Relaxed point defects in Ga4SnSb2Te (I-42m)

Each is one defect in a periodic cell, named by the atoms that it adds and removes. Nearby atoms may have rearranged, and its site needn't be the most stable one. Unless it was free, the lattice is the bulk crystal's, which may come from another functional.

One interstitial Cd atom (CdGa64Sb32Sn16Te16, charge +2), relaxed in r2SCAN+rVV10:
129
Lattice="12.2619 12.2619 0 -12.2619 12.2619 0 0 12.2619 12.3203" pbc="T T T"
Sn -6.132 6.148 0
Te -3.082 9.204 0
Sn -0.01 12.267 -0.001
Sn 6.08 12.319 0.015
Ga -1.492 4.67 1.547
Ga 4.637 10.778 1.539
Ga 7.611 13.756 1.548
Ga -1.472 16.836 1.548
Ga -7.639 16.937 1.546
Ga 4.659 16.924 1.544
Cd -1.546 19.96 1.492
Ga -4.665 7.621 1.563
Ga 1.462 7.615 1.558
Ga -7.608 10.794 1.555
Ga -1.495 10.795 1.552
Ga -4.667 13.739 1.568
Ga 1.473 13.725 1.553
Ga -10.805 13.772 1.555
Ga -4.717 19.863 1.567
Ga 1.546 19.864 1.555
Ga -1.477 23.125 1.557
Sb -0.019 3.088 3.076
Sb -3.077 6.146 3.077
Sb 3.048 6.146 3.079
Sb -6.144 9.211 3.081
Sb -0.011 9.214 3.071
Sb 6.113 9.212 3.088
Sb -9.189 12.31 3.053
Sb -3.085 12.27 3.082
Sb 3.07 12.27 3.071
Sb 9.176 12.282 3.093
Sb -6.175 15.328 3.058
Sb 0.017 15.307 3.097
Sb 6.127 15.337 3.069
Sb 3.077 18.376 3.098
Sb -3.114 18.292 3.175
Sb 0.095 21.519 3.174
Ga -1.6 7.736 4.591
Ga -4.563 10.687 4.605
Ga 1.572 10.694 4.587
Ga -1.609 13.849 4.6
Ga -7.74 13.872 4.621
Ga 4.544 13.857 4.593
Ga -10.691 16.818 4.597
Ga 1.596 16.788 4.613
Ga 7.703 16.823 4.593
Ga -7.755 20.003 4.598
Ga 4.536 19.997 4.601
Ga -4.558 22.945 4.597
Ga -1.609 26.148 4.6
Ga -4.694 16.724 4.713
Ga -1.571 19.962 4.689
Ga 1.668 23.092 4.708
Sn -3.078 9.211 6.147
Te -0.018 6.141 6.153
Sn 3.046 9.232 6.155
Te -6.15 12.275 6.15
Te -0.017 12.266 6.158
Te 6.125 12.262 6.154
Sn -3.049 15.345 6.17
Sn 3.075 15.324 6.168
Sn -9.22 15.354 6.159
Sn 9.172 15.354 6.158
Te -6.176 18.422 6.182
Te 0.02 18.365 6.192
Te 6.117 18.399 6.16
Sn 3.045 21.448 6.165
Sn -3.088 21.486 6.166
Te -0.037 24.564 6.186
Ga -1.603 10.672 7.708
Ga -4.575 13.882 7.691
Ga 1.572 13.857 7.71
Ga -7.735 16.802 7.72
Ga -1.596 16.813 7.747
Ga 4.533 16.817 7.721
Ga -10.699 20.002 7.689
Ga -4.544 19.99 7.724
Ga 1.576 19.991 7.74
Ga 7.707 20 7.7
Ga -7.726 22.944 7.715
Ga -1.599 22.937 7.73
Ga 4.503 22.963 7.688
Ga -4.551 26.121 7.708
Ga 1.584 26.132 7.72
Ga -1.609 29.091 7.702
Sb 0.001 9.219 9.236
Sb -3.06 12.314 9.188
Sb 3.063 12.279 9.231
Sb -6.144 15.346 9.238
Sb -0.004 15.333 9.246
Sb 6.118 15.332 9.233
Sb -9.181 18.446 9.207
Sb -3.077 18.406 9.245
Sb 3.068 18.409 9.248
Sb 9.166 18.396 9.233
Sb -6.134 21.479 9.235
Sb -0.013 21.471 9.247
Sb 6.081 21.474 9.186
Sb -3.08 24.536 9.235
Sb 3.047 24.538 9.234
Sb -0.045 27.588 9.218
Ga 7.444 23.224 10.594
Ga 1.57 29.101 10.631
Ga 4.624 26.028 10.742
Ga -1.496 32.139 10.71
Ga -1.495 13.753 10.763
Ga -4.668 16.926 10.761
Ga 1.466 16.934 10.762
Ga -7.592 19.883 10.76
Ga -1.492 19.882 10.766
Ga 4.653 19.898 10.76
Ga -10.777 23.06 10.751
Ga -4.663 23.062 10.77
Ga 1.469 23.06 10.762
Ga -7.62 26.013 10.761
Ga -1.487 25.989 10.762
Ga -4.667 29.169 10.755
Te 9.053 21.596 12.199
Sn 0.086 30.563 12.237
Sn 0.017 12.288 12.295
Te -3.075 15.333 12.312
Te 3.051 15.337 12.312
Sn -0.012 18.411 12.317
Sn 6.117 18.386 12.297
Te -9.191 21.47 12.304
Te 3.052 21.457 12.314
Sn -6.144 24.546 12.317
Te -3.086 27.573 12.308
Te 3.049 27.596 12.315

One interstitial Cd atom (CdGa64Sb32Sn16Te16), relaxed in r2SCAN+rVV10:
129
Lattice="12.2619 12.2619 0 -12.2619 12.2619 0 0 12.2619 12.3203" pbc="T T T"
Sn 0.004 6.139 0.009
Te -9.182 9.189 0.005
Te -3.057 9.184 0.01
Te 3.07 9.192 0.01
Sn -6.121 12.263 0.009
Sn 0.003 12.266 0.007
Sn 6.148 12.261 0.005
Te -9.192 15.31 0.019
Te -3.055 15.317 0.006
Te 3.072 15.322 0.013
Te 9.204 15.321 0.007
Sn 0.005 18.407 0.009
Ga -4.772 19.764 1.53
Ga -1.472 4.657 1.564
Ga -4.652 7.605 1.569
Ga 1.483 7.605 1.571
Ga -7.6 10.786 1.564
Ga -1.469 10.784 1.562
Ga 4.656 10.792 1.558
Ga -10.777 13.737 1.573
Ga -4.649 13.737 1.569
Ga 1.479 13.737 1.565
Ga 7.607 13.747 1.568
Ga -7.604 16.913 1.551
Ga -1.465 16.913 1.558
Ga 4.66 16.926 1.554
Ga 1.494 19.867 1.569
Ga -1.37 23.157 1.575
Sb -3.059 6.135 3.089
Sb -6.124 9.202 3.089
Sb 0.007 9.197 3.088
Sb -9.182 12.268 3.092
Sb -3.055 12.268 3.086
Sb 3.068 12.268 3.087
Sb 9.194 12.325 3.135
Sb -12.251 15.337 3.088
Sb -6.121 15.337 3.084
Sb 0.011 15.332 3.091
Sb 6.13 15.343 3.08
Sb -9.182 18.395 3.085
Sb -3.069 18.369 3.095
Sb 3.079 18.395 3.092
Sb -6.161 21.466 3.121
Cd -3.057 21.453 3.085
Sb 0.067 21.467 3.117
Ga -1.576 7.716 4.615
Ga -4.536 10.682 4.603
Ga 1.599 10.668 4.604
Ga -7.71 13.862 4.611
Ga -1.581 13.854 4.613
Ga 4.512 13.893 4.595
Ga -10.652 16.802 4.6
Ga -4.54 16.787 4.626
Ga 1.628 16.778 4.604
Ga 7.73 16.8 4.603
Ga -7.733 19.968 4.64
Ga 4.55 19.989 4.616
Ga 1.637 22.946 4.643
Ga -1.564 26.151 4.647
Ga -1.481 19.866 4.734
Ga -4.641 23.03 4.759
Sn -3.056 9.208 6.158
Te -6.126 12.265 6.164
Te 0.013 12.254 6.163
Sn -9.189 15.334 6.171
Sn -3.048 15.333 6.178
Sn 3.072 15.336 6.183
Te -12.246 18.382 6.163
Te -6.125 18.382 6.176
Te 6.143 18.386 6.162
Sn -9.193 21.472 6.181
Sn -3.057 21.463 6.18
Sn 3.087 21.46 6.194
Te 0.015 24.522 6.177
Sn -3.062 27.611 6.187
Te 6.035 12.383 6.251
Te 0.133 18.29 6.278
Ga -1.578 10.673 7.72
Ga 1.594 13.845 7.724
Ga -4.548 13.865 7.718
Ga -7.717 16.802 7.733
Ga -1.562 16.78 7.747
Ga 4.561 16.807 7.729
Ga -10.669 19.978 7.722
Ga -4.532 19.972 7.725
Ga 7.728 19.987 7.709
Ga -7.727 22.942 7.747
Ga -1.567 22.935 7.734
Ga 4.543 22.948 7.735
Ga 1.597 26.119 7.728
Ga -1.575 29.068 7.734
Ga 1.633 19.965 7.759
Ga -4.536 26.139 7.75
Sb -3.067 12.268 9.222
Sb -9.192 18.397 9.25
Sb -3.049 18.386 9.241
Sb 9.21 18.403 9.233
Sb -12.256 21.459 9.243
Sb -6.116 21.467 9.238
Sb 6.14 21.473 9.225
Sb -3.059 24.522 9.246
Sb 0.014 15.318 9.259
Sb 3.078 18.379 9.259
Sb 0.019 21.456 9.251
Sb -9.198 24.525 9.26
Sb 3.069 24.533 9.257
Sb -6.124 27.595 9.263
Sb 0.008 27.594 9.255
Sb 6.134 27.597 9.256
Ga -1.495 13.745 10.74
Ga 4.644 19.894 10.73
Ga 7.608 23.051 10.743
Ga -4.641 16.922 10.77
Ga 1.482 16.91 10.786
Ga -7.594 19.874 10.754
Ga -1.47 19.867 10.762
Ga -10.771 23.026 10.766
Ga -4.644 23.043 10.775
Ga 1.482 23.048 10.777
Ga -7.601 25.994 10.774
Ga -1.47 25.993 10.762
Ga 4.664 26 10.776
Ga -4.619 29.169 10.753
Ga 1.482 29.183 10.78
Ga -1.47 32.129 10.756
Sn 6.073 18.353 12.227
Sn 0.038 12.317 12.263
Sn -6.123 18.404 12.319
Te 9.19 21.452 12.259

One interstitial Cd atom (CdGa64Sb32Sn16Te16, charge +1, atomic moments summing to 0.6 μB), relaxed in r2SCAN+rVV10:
129
Lattice="12.2619 12.2619 0 -12.2619 12.2619 0 0 12.2619 12.3203" pbc="T T T"
Te -3.059 3.065 0.006
Sn -6.122 6.14 0.006
Sn 0.007 6.137 0.009
Te -9.18 9.19 0.002
Te -3.059 9.189 0.01
Te 3.067 9.19 0.008
Sn -6.123 12.267 0.008
Sn 0.006 12.264 0.009
Te -9.185 15.323 0.013
Te -3.054 15.312 0.006
Te 3.07 15.318 0.008
Ga 4.645 10.803 1.544
Ga 7.592 13.758 1.547
Ga -1.447 16.899 1.541
Ga 4.659 16.919 1.549
Ga -4.732 19.787 1.541
Ga 1.504 19.848 1.542
Ga -1.389 23.142 1.527
Ga -1.473 4.66 1.564
Ga -4.651 7.608 1.57
Ga 1.479 7.608 1.571
Ga -7.597 10.787 1.564
Ga -1.47 10.785 1.564
Ga -4.648 13.736 1.57
Ga 1.481 13.734 1.562
Ga -10.762 13.756 1.584
Ga -7.612 16.906 1.582
Sb -3.059 6.137 3.089
Sb -6.124 9.202 3.091
Sb 0.005 9.2 3.091
Sb 6.08 9.217 3.123
Sb -9.18 12.27 3.09
Sb -3.058 12.266 3.089
Sb 3.066 12.266 3.089
Sb 9.185 12.329 3.116
Sb -12.252 15.342 3.088
Sb -6.125 15.325 3.092
Sb 0.011 15.324 3.089
Sb 6.132 15.342 3.083
Sb -3.032 18.344 3.116
Sb -9.197 18.392 3.093
Sb 3.08 18.393 3.085
Sb 0.067 21.446 3.103
Cd -3.047 21.456 3.075
Ga -1.578 7.718 4.614
Ga -4.535 10.677 4.606
Ga 1.595 10.671 4.606
Ga -1.58 13.848 4.612
Ga -7.709 13.851 4.622
Ga 4.522 13.882 4.592
Ga -10.665 16.803 4.617
Ga -4.555 16.781 4.634
Ga 1.629 16.776 4.588
Ga 7.727 16.806 4.602
Ga -7.738 19.952 4.647
Ga 4.551 19.983 4.611
Ga 1.623 22.959 4.632
Ga -1.553 26.144 4.643
Ga -1.455 19.866 4.744
Ga -4.641 23.043 4.738
Sn -3.06 9.203 6.162
Te 0.007 12.252 6.164
Te 6.054 12.346 6.249
Sn -9.191 15.331 6.17
Sn -3.05 15.327 6.174
Sn 3.074 15.334 6.18
Sn 9.193 15.34 6.173
Te -6.132 18.373 6.179
Te 6.138 18.385 6.162
Sn -9.198 21.47 6.176
Sn -3.053 21.459 6.186
Sn 3.077 21.459 6.174
Te 0.015 24.523 6.174
Te 6.136 24.517 6.169
Te 0.006 30.643 6.169
Te 0.109 18.298 6.26
Ga -1.585 10.672 7.72
Ga 1.588 13.848 7.719
Ga -4.55 13.86 7.718
Ga -7.723 16.793 7.739
Ga 4.554 16.811 7.73
Ga -10.666 19.97 7.719
Ga -4.55 19.963 7.725
Ga 7.723 19.984 7.712
Ga -1.566 22.95 7.734
Ga 4.536 22.946 7.725
Ga 1.6 26.119 7.732
Ga -1.576 29.056 7.726
Ga -1.589 16.783 7.755
Ga 1.625 19.989 7.759
Ga -7.735 22.924 7.756
Ga -4.528 26.139 7.755
Sb 0.01 9.198 9.232
Sb -3.063 12.271 9.228
Sb 9.205 18.394 9.227
Sb -6.12 21.461 9.249
Sb 6.132 21.468 9.227
Sb 0.01 15.324 9.259
Sb -3.057 18.396 9.252
Sb 3.086 18.397 9.265
Sb 0.005 21.46 9.254
Sb -9.198 24.533 9.257
Sb -3.059 24.525 9.252
Sb 3.069 24.53 9.255
Sb -6.124 27.605 9.264
Sb 0.006 27.59 9.253
Sb 6.133 27.592 9.255
Sb 3.069 30.656 9.251
Ga 7.599 23.062 10.733
Ga -1.455 32.112 10.731
Ga -1.495 13.749 10.75
Ga -4.652 16.919 10.771
Ga 1.486 16.919 10.778
Ga -7.597 19.863 10.761
Ga -1.471 19.87 10.772
Ga 4.659 19.897 10.757
Ga -10.765 23.021 10.759
Ga -4.644 23.044 10.777
Ga 1.481 23.05 10.773
Ga -7.598 26 10.772
Ga -1.463 25.994 10.767
Ga 4.656 26.001 10.77
Ga -4.616 29.172 10.764
Ga 1.488 29.171 10.771
Te 9.204 21.448 12.242
Sn 0.067 12.331 12.266
Sn 6.082 18.344 12.27
Sn 6.14 24.526 12.316
Sn 0.008 30.66 12.312
